Relaxed structures: P4/nmm NaMgAs(001) on P-3m1 HfS2(0001)

3 cells of NaMgAs(001) on 5 of HfS2(0001), with [110] along [1-100]; the film is strained by +1.8% and −2.0% in the plane and +0.2% along its normal. The learned potential PET-MAD placed the film on the substrate, for up to three pairs of terminations. DFT then relaxed up to 6 Å on each side of the interface, with the rest of the substrate held and the rest of the film rigid, and the same atoms of each slab alone.

The strained slab of P4/nmm NaMgAs(001) alone (18 As, 18 Mg and 18 Na atoms), relaxed in r2SCAN+rVV10:
54
Lattice="0 6.287 0 -9.0746 -3.1435 0 0 0 33.6" pbc="T T F"
Na -7.389 0.63 7.276
Na -1.338 0.642 7.272
Na -4.366 3.783 7.272
As -7.39 -2.516 8.195
As -4.365 0.628 8.197
As -1.34 3.771 8.197
Mg -8.902 -0.943 9.755
Mg -5.877 -0.944 9.754
Mg -2.851 -0.943 9.753
Mg -8.902 2.2 9.753
Mg -5.876 2.2 9.753
Mg -2.853 2.199 9.753
As -7.388 0.628 11.283
As -1.338 0.628 11.283
As -4.363 3.772 11.282
Na -7.386 -2.522 12.296
Na -4.362 0.621 12.296
Na -1.337 3.765 12.296
Na -7.386 0.621 14.209
Na -1.337 0.621 14.209
Na -4.362 3.765 14.209
As -7.386 -2.522 15.256
As -4.362 0.621 15.256
As -1.337 3.765 15.256
Mg -8.899 -0.95 16.802
Mg -5.874 -0.95 16.802
Mg -2.849 -0.95 16.802
Mg -8.899 2.193 16.802
Mg -5.874 2.193 16.802
Mg -2.849 2.193 16.802
As -7.386 0.621 18.348
As -1.337 0.621 18.348
As -4.362 3.765 18.348
Na -7.386 -2.522 19.395
Na -4.362 0.621 19.395
Na -1.337 3.765 19.395
Na -7.386 0.621 21.308
Na -1.337 0.621 21.308
Na -4.362 3.765 21.308
As -7.392 -2.519 22.32
As -4.367 0.624 22.32
As -1.342 3.768 22.32
Mg -8.905 -0.947 23.849
Mg -5.881 -0.948 23.849
Mg -2.856 -0.947 23.849
Mg -8.906 2.196 23.849
Mg -5.88 2.197 23.849
Mg -2.856 2.196 23.849
As -7.393 0.623 25.407
As -1.343 0.623 25.407
As -4.368 3.767 25.407
Na -7.393 -2.515 26.328
Na -4.368 0.628 26.328
Na -1.343 3.772 26.328
